Relaxed surfaces of ZnGeP2 (I-42d)

Miller indices refer to the conventional cell with roughly a = 5.5 Å, c = 10.7 Å. A slab's termination, or an adsorbate's site, needn't be the most stable one. Unless it was free, the lattice is the bulk crystal's, which may come from another functional.

A (211) slab (20 Ge, 40 P and 20 Zn atoms), relaxed in r2SCAN with the first 30 atoms held:
80
Lattice="10.1465 0 0 0.176 13.2067 0 0 0 25.8176" pbc="T T F"
Zn 5.848 4.415 10.85
Zn 5.936 11.019 10.85
P 6.532 0.024 11.137
P 6.62 6.627 11.137
Ge 2.237 5.519 11.444
Ge 2.325 12.122 11.444
P 2.896 1.109 11.721
P 2.984 7.712 11.721
Ge 8.684 0.019 12.038
Ge 8.772 6.623 12.038
P 9.419 2.213 12.345
P 9.507 8.816 12.345
Zn 5.073 1.123 12.632
Zn 5.161 7.727 12.632
P 5.832 3.335 12.949
P 5.92 9.939 12.949
Zn 1.462 2.227 13.226
Zn 1.55 8.83 13.226
P 2.234 4.439 13.513
P 2.322 11.042 13.513
Ge 7.997 3.331 13.82
Ge 8.085 9.934 13.82
P 8.744 5.524 14.097
P 8.832 12.128 14.097
Ge 4.386 4.435 14.414
Ge 4.474 11.038 14.414
P 5.033 0.025 14.72
P 5.121 6.628 14.72
Zn 0.775 5.539 15.007
Zn 0.863 12.142 15.007
P 0.486 10.442 7.142
Ge 8.047 4.162 7.309
P 8.006 0.114 7.41
P 7.955 6.522 7.385
Ge 8.566 11.107 7.792
P 4.427 1.346 7.992
P 4.535 7.946 7.979
P 0.853 2.387 8.444
Zn 3.876 12.496 8.431
Zn 3.934 5.871 8.52
Zn 9.892 6.804 8.64
Zn 9.99 0.36 8.694
P 0.774 8.874 8.672
Ge 6.563 1.069 9.022
Ge 6.699 7.648 8.998
P 7.251 3.294 9.325
P 7.387 9.889 9.353
Ge 2.81 2.113 9.572
Ge 2.962 8.748 9.576
P 3.722 10.92 10.01
Zn 9.542 3.186 10.15
P 3.636 4.284 10.051
Zn 9.557 9.889 10.332
P 10.212 5.479 10.559
P 0.165 12.132 10.566
P 1.456 7.793 15.226
P 1.552 1.12 15.369
Zn 7.334 13.173 15.601
Zn 7.318 6.626 15.7
P 7.99 2.173 15.84
P 8.149 8.865 15.95
Ge 3.539 7.688 16.181
Ge 3.75 1.088 16.331
P 4.448 3.391 16.526
P 4.369 9.869 16.465
Ge 0.227 8.997 16.811
Ge 10.054 1.829 16.912
Zn 6.765 3.76 17.019
Zn 6.622 10.253 16.981
P 0.699 4.084 17.086
P 0.738 11.281 17.24
Zn 2.849 4.75 17.542
Zn 3.105 11.505 17.619
P 6.83 12.361 17.785
Ge 9.527 5.704 17.908
P 7.305 5.781 17.98
P 4.71 13.171 18.31
P 2.921 6.925 18.358
P 0.752 7.468 18.615
Ge 9.319 12.857 18.589

A (305) slab (32 Ge, 64 P and 32 Zn atoms), relaxed in r2SCAN with the first 46 atoms held:
128
Lattice="10.894 0 0 -2.7235 21.0815 0 0 0 25.0284" pbc="T T F"
Ge 0 11.997 10.608
Ge 5.447 11.997 10.608
P 4.085 10.108 10.764
P 9.532 10.108 10.764
Zn 0 8.19 10.955
Zn 5.447 8.19 10.955
P 4.062 6.287 11.128
P 9.509 6.287 11.128
Zn 0 4.383 11.301
Zn 5.447 4.383 11.301
P 4.085 2.465 11.492
P 9.532 2.465 11.492
Ge 0 0.577 11.648
Ge 5.447 0.577 11.648
P 1.385 19.755 11.821
P 6.832 19.755 11.821
Ge 2.724 17.851 11.994
Ge 8.171 17.851 11.994
P 1.362 15.963 12.15
P 6.809 15.963 12.15
Zn 2.724 14.045 12.341
Zn 8.171 14.045 12.341
P 1.339 12.141 12.514
P 6.786 12.141 12.514
Zn 2.724 10.238 12.687
Zn 8.171 10.238 12.687
P 1.362 8.319 12.878
P 6.809 8.319 12.878
Ge 2.724 6.431 13.034
Ge 8.171 6.431 13.034
P 1.385 4.528 13.207
P 6.832 4.528 13.207
Ge 2.724 2.624 13.38
Ge 8.171 2.624 13.38
P 1.362 0.736 13.536
P 6.809 0.736 13.536
Zn 0 19.899 13.727
Zn 5.447 19.899 13.727
P -1.385 17.995 13.9
P 4.062 17.995 13.9
Zn 0 16.092 14.074
Zn 5.447 16.092 14.074
P -1.362 14.174 14.264
P 4.085 14.174 14.264
Ge 0 12.285 14.42
Ge 5.447 12.285 14.42
P 9.465 6.121 7.238
P 3.933 6.008 7.274
P -0.587 10.506 7.31
P 4.055 2.234 7.477
P 9.476 2.282 7.477
Zn -0.236 8.165 7.639
P 1.215 19.555 7.708
P 6.648 19.601 7.703
Zn 4.921 8.083 7.871
Ge -0.32 4.231 7.957
Ge 5.138 4.188 7.978
P 1.051 15.68 8.108
P 6.545 15.729 8.16
Ge 5.053 0.294 8.258
Ge 10.481 0.339 8.254
P 1.163 11.459 8.51
Zn 2.295 17.606 8.531
P 6.68 11.866 8.576
Zn 7.725 17.679 8.563
Ge 3.023 9.741 8.69
Zn 2.282 13.835 8.734
Ge 8.367 10.286 8.825
Zn 7.791 13.908 8.861
P 6.962 8.292 8.962
Ge 8.163 6.312 9.187
P 1.484 8.043 9.151
Ge 2.689 6.131 9.255
P 1.406 4.21 9.407
P 6.884 4.338 9.392
Zn 2.733 2.287 9.537
Zn 8.162 2.365 9.543
P 1.345 0.414 9.741
P 6.803 0.45 9.747
Zn 0.047 19.57 9.838
Zn 5.486 19.588 9.843
P -1.358 17.693 10.082
P 4.074 17.697 10.077
Ge 0.046 15.792 10.17
Ge 5.449 15.782 10.156
P 4.038 13.849 10.359
P -1.33 13.905 10.392
P -1.328 10.373 14.636
P 4.037 10.435 14.668
P 9.54 6.575 14.945
Ge 0.047 8.484 14.859
Ge 5.448 8.508 14.873
P 4.071 6.596 14.951
Zn 0.045 4.686 15.192
Zn 5.49 4.72 15.187
P 9.529 2.743 15.281
P 4.07 2.794 15.286
Zn -0.005 0.833 15.489
Zn 5.458 0.915 15.493
P 6.885 19.94 15.635
P 1.406 20.075 15.62
Ge 8.166 17.972 15.843
Ge 2.689 18.152 15.775
P 1.482 16.239 15.878
P 6.962 15.99 16.067
Zn 7.791 10.381 16.166
Ge 8.365 14.003 16.204
Zn 2.283 10.439 16.295
Ge 3.017 14.539 16.334
Zn 7.731 6.616 16.461
Zn 2.291 6.667 16.5
P 6.679 12.42 16.452
P 1.157 12.826 16.52
Ge 2.314 2.894 16.775
Ge 7.779 2.879 16.772
P 1.048 8.596 16.922
P 6.546 8.56 16.867
Ge -0.319 20.071 17.073
Ge 5.142 20.077 17.053
Zn 4.915 16.184 17.155
P 1.209 4.72 17.328
P 6.66 4.692 17.319
Zn -0.237 16.13 17.392
P 1.309 0.943 17.551
P 6.783 0.945 17.555
P -0.589 13.789 17.718
P -1.428 18.176 17.79
P 3.933 18.26 17.755

A (323) slab (16 Ge, 32 P and 16 Zn atoms), relaxed in r2SCAN with the first 24 atoms held:
64
Lattice="10.1465 0 0 -4.2102 11.2717 0 0 0 24.8875" pbc="T T F"
P 2.234 5.401 10.426
Zn 1.462 3.178 10.611
P -1.402 6.585 10.768
Ge 7.997 4.383 10.959
P 5.121 7.796 11.145
Ge 4.386 5.587 11.307
P 1.534 9.02 11.499
Zn 0.775 6.791 11.655
P -2.065 10.218 11.817
Zn -2.836 7.995 12.003
P 8.656 0.13 12.159
Ge 3.699 9.199 12.351
P 5.033 1.341 12.537
Ge 0.088 10.403 12.699
P 1.446 2.565 12.89
Zn 0.687 0.336 13.047
P 7.994 3.763 13.209
Zn 7.222 1.54 13.395
P 4.358 4.947 13.551
Ge 3.611 2.744 13.743
P 0.735 6.157 13.928
Ge 0 3.948 14.09
P 7.295 7.382 14.282
Zn 6.535 5.153 14.438
P 3.906 4.703 6.938
P 7.213 7.017 7.115
P 0.599 6.303 7.211
Ge 3.897 2.419 7.36
Zn 5.93 5.342 7.986
Zn -0.092 4.367 8.124
Zn 5.931 8.648 8.086
Ge 2.699 6.151 8.334
P -0.379 9.528 8.308
Ge -1.127 7.343 8.504
P -3.904 10.927 8.451
P 6.679 0.653 8.859
P 3.873 8.169 9.082
Zn 1.796 9.758 9.293
P 3.015 1.848 9.456
Ge -1.844 10.865 9.536
Ge 8.766 0.638 9.776
P -0.72 2.95 9.777
P 5.872 4.234 10.085
Zn 5.271 1.92 10.224
P 3.785 8.498 14.629
Zn 2.912 6.302 14.895
P 0.094 9.732 14.985
Ge -0.759 7.532 15.191
Zn 2.366 10.13 15.424
P -3.66 11.047 15.371
Ge 5.958 8.791 15.513
Zn 2.779 0.026 15.748
P 7.246 1.021 15.735
P 3.658 2.141 16.005
P 0.038 3.383 16.366
P 6.483 4.253 16.705
Ge 9.353 1.129 16.818
Zn 2.329 3.89 16.775
Zn -1.513 4.97 17.072
Ge 5.706 2.068 17.213
Ge 5.157 5.953 17.274
P 2.93 6.052 17.317
P -1.444 7.262 17.473
P 6.522 7.83 17.632

A (321) slab (14 Ge, 28 P and 14 Zn atoms), relaxed in r2SCAN with the first 22 atoms held:
56
Lattice="6.6039 0 0 1.9759 16.1106 0 0 0 24.9854" pbc="T T F"
P 4.266 9.857 10.536
Ge 1.056 2.578 10.71
P 5.456 3.328 10.878
Zn 4.222 12.152 11.084
P 2 12.928 11.258
Zn 5.413 5.616 11.458
P 3.191 6.384 11.664
Ge 1.976 15.19 11.832
P 6.377 15.933 12.032
Ge 3.167 8.653 12.206
P 7.568 9.404 12.374
Zn 4.358 2.117 12.58
P 2.135 2.893 12.754
Zn 7.524 11.691 12.954
P 5.302 12.46 13.16
Ge 2.111 5.155 13.328
P 6.512 5.898 13.527
Ge 5.278 14.729 13.702
P 3.075 15.48 13.87
Zn 6.469 8.193 14.076
P 4.247 8.969 14.25
Zn 1.056 1.657 14.45
P 5.125 4.345 7.023
Zn 0.636 3.971 7.616
P 2.99 7.309 7.575
P 4.14 0.77 7.91
Ge 4.927 6.402 8.095
P 7.383 10.34 8.567
Zn 6.121 0.315 8.721
Ge 4.397 2.884 8.788
Zn 2.863 9.281 8.795
P 2.253 3.795 9.129
P 5.177 13.323 9.133
Zn 2.163 6.158 9.551
Ge 7.111 12.395 9.586
P 6.488 6.856 9.715
Zn 5.443 15.542 9.856
P 1.204 0.275 10.193
Ge 6.466 9.13 10.322
P 5.442 2.429 14.686
Ge 4.2 11.204 14.908
P 1.942 11.901 15.094
Ge 5.398 4.699 15.232
Zn 8.266 14.181 15.201
P 3.219 5.488 15.38
P 6.162 15.021 15.846
Ge 3.909 1.206 15.887
Zn 3.3 7.763 15.994
P 1.154 8.58 16.043
Zn 1.778 4.139 16.63
P 1.961 1.827 16.729
Ge 6.204 7.416 17.12
Ge 7.662 10.723 17.07
P 5.187 10.869 17.079
P 6.306 5.089 17.338
P 4.547 8.835 17.769

A (305) slab (16 Ge, 32 P and 16 Zn atoms), relaxed in r2SCAN with the first 24 atoms held:
64
Lattice="5.447 0 0 -2.7235 21.0815 0 0 0 24.8376" pbc="T T F"
Ge 0 4.095 10.435
P 4.108 2.192 10.608
Ge 0 0.288 10.782
P 1.362 19.481 10.937
Zn 2.724 17.563 11.128
P 1.339 15.66 11.301
Zn 2.724 13.756 11.475
P 1.362 11.838 11.665
Ge 2.724 9.949 11.821
P 1.385 8.046 11.994
Ge 2.724 6.143 12.168
P 1.362 4.254 12.323
Zn 2.724 2.336 12.514
P 1.339 0.432 12.687
Zn 0 19.611 12.861
P -1.362 17.692 13.052
Ge 0 15.804 13.207
P -1.339 13.9 13.38
Ge 0 11.997 13.554
P 4.085 10.108 13.709
Zn 0 8.19 13.9
P 4.062 6.287 14.074
Zn 0 4.383 14.247
P 4.085 2.465 14.438
P 1.009 19.047 6.883
P 1.212 15.23 7.403
Zn 2.626 20.384 7.539
P 1.321 11.527 7.644
Zn 2.342 17.263 7.677
P 1.202 7.823 7.866
Ge 2.415 13.441 8.155
P 1.007 4.001 8.354
Ge 2.34 9.617 8.425
Zn 2.267 5.92 8.725
P 1.457 0.163 8.897
Zn 2.422 2.369 9.039
Ge 0.067 19.293 9.003
P -1.352 17.428 9.197
Ge -0.008 15.541 9.388
P -1.302 13.601 9.587
Zn 0.014 11.663 9.723
P 4.079 9.774 9.915
Zn 0.059 7.852 10.026
P 4.064 5.981 10.245
Ge -0.04 0.539 14.616
P 1.376 19.722 14.762
Ge 2.77 17.85 15.036
P 1.37 15.959 15.109
P 1.353 12.158 15.443
Zn 2.774 14.075 15.377
Zn 2.711 10.251 15.67
P 1.428 8.31 15.784
Ge 2.337 2.637 15.873
Ge 2.725 6.34 16.023
Zn -0.383 19.811 16.286
P 1.249 4.535 16.367
P 1.194 0.785 16.571
Zn -0.421 16.041 16.652
Ge -0.411 12.297 16.929
P -1.607 18 17.037
Ge -0.385 8.407 17.142
P -1.499 14.137 17.486
P 4.044 10.387 17.7
P 4.12 6.514 17.822

A (312) slab (14 Ge, 28 P and 14 Zn atoms), relaxed in r2SCAN with the first 24 atoms held:
56
Lattice="6.6039 0 0 -2.3816 14.6956 0 0 0 24.2109" pbc="T T F"
Zn 4.358 0.645 10.25
Zn 5.413 4.319 10.25
Ge -0.135 7.993 10.25
Ge 0.92 11.667 10.25
P -1.283 12.33 10.639
P 2.135 1.331 10.653
P 3.191 4.988 10.681
P 4.266 8.64 10.667
Ge 2.111 3.31 11.89
Ge 3.167 6.984 11.89
Zn 4.222 10.658 11.89
Zn -1.326 14.331 11.89
P 5.437 0.305 12.321
P -0.092 3.956 12.307
P 0.964 7.647 12.279
P 2 11.343 12.293
Ge 5.413 2.3 13.53
Zn -0.135 5.974 13.53
Zn 0.92 9.648 13.53
Ge 1.976 13.322 13.53
P 3.21 2.964 13.919
P 4.247 6.66 13.933
P -0.227 13.968 13.947
P -1.302 10.317 13.961
P 4.044 10.853 7.023
P 3.062 7.093 7.084
P 2.061 3.317 7.203
Ge 4.358 3.329 7.25
P -1.551 14.467 7.213
Ge 4.758 5.806 7.543
Zn 0.536 13.818 7.607
Zn -0.59 10.149 7.663
Zn 2.142 5.329 8.509
Zn 3.377 9.002 8.453
Ge 4.305 12.609 8.509
Ge 1.101 1.705 8.575
P 5.471 2.317 9.014
P -0.076 6.021 8.997
P 1.082 9.626 9.06
P 2.121 13.291 9.079
Zn 3.302 4.949 15.185
Ge 4.184 8.603 15.218
Ge -1.214 12.324 15.226
Zn 2.116 1.208 15.328
P 1.131 5.683 15.523
P 3.176 13.016 15.529
P 1.937 9.239 15.643
P -0.215 2.06 15.672
Ge -0.479 4.326 16.27
Zn 1.724 11.407 16.417
Zn 4.916 0.393 16.488
Ge 1.027 7.477 17.081
P 5.177 7.641 17.197
P 2.818 0.111 17.341
P 4.483 5.519 17.279
P -0.068 12.653 17.272

A (323) slab (16 Ge, 32 P and 16 Zn atoms), relaxed in r2SCAN with the first 24 atoms held:
64
Lattice="10.1465 0 0 -4.2102 11.2717 0 0 0 24.8817" pbc="T T F"
P -2.776 9.862 10.414
Ge 6.623 7.659 10.605
P 3.747 11.072 10.791
Ge 3.012 8.863 10.953
P 4.37 1.025 11.145
Zn -0.599 10.068 11.301
P 0.772 2.223 11.464
Zn 0 0 11.649
P 7.282 3.407 11.806
Ge 6.535 1.204 11.997
P 3.659 4.617 12.183
Ge 2.924 2.408 12.345
P 0.072 5.842 12.537
Zn -0.687 3.613 12.693
P 6.62 7.039 12.855
Zn 5.848 4.817 13.041
P 2.984 8.223 13.197
Ge 2.237 6.021 13.389
P -0.64 9.434 13.574
Ge -1.374 7.225 13.737
P 5.92 10.658 13.928
Zn 5.161 8.429 14.085
P 6.532 0.584 14.247
Zn 1.55 9.633 14.433
P -1.192 9.464 6.832
P 5.373 10.54 6.934
P 5.994 0.375 7.412
Zn -1.721 7.534 7.81
P 2.226 1.555 7.912
Zn 4.781 8.783 8.081
Ge 0.696 9.894 8.098
Ge -2.796 10.681 8.141
P 8.849 2.74 8.192
Zn 8.151 0.484 8.449
P 5.257 3.827 8.46
Zn 4.436 1.651 8.788
P 1.566 5.012 9.121
Ge 0.806 2.852 9.197
Ge 7.285 3.842 9.471
P -2.139 6.141 9.506
Zn 3.787 5.022 9.771
P 4.424 7.376 9.809
P 0.868 8.661 10.062
Zn 0.116 6.4 10.224
P 2.984 1.751 14.622
Ge -2.057 10.861 14.777
P -0.861 3.065 15.037
Ge 8.668 0.839 15.083
Zn 1.388 3.225 15.381
P 5.794 4.321 15.363
Zn 5.195 2.071 15.467
P 2.374 5.326 15.634
P -1.542 6.518 15.989
Zn 0.685 6.644 16.339
P 5.166 7.826 16.447
Ge 7.846 4.285 16.573
Zn -2.709 8.361 16.794
P 1.491 8.758 16.798
Ge 4.408 5.467 16.926
Ge 3.634 9.359 17.043
P -1.985 10.563 17.135
Ge 0.319 10.625 17.254
P 7.985 0.331 17.444
P 5.904 1.078 17.683
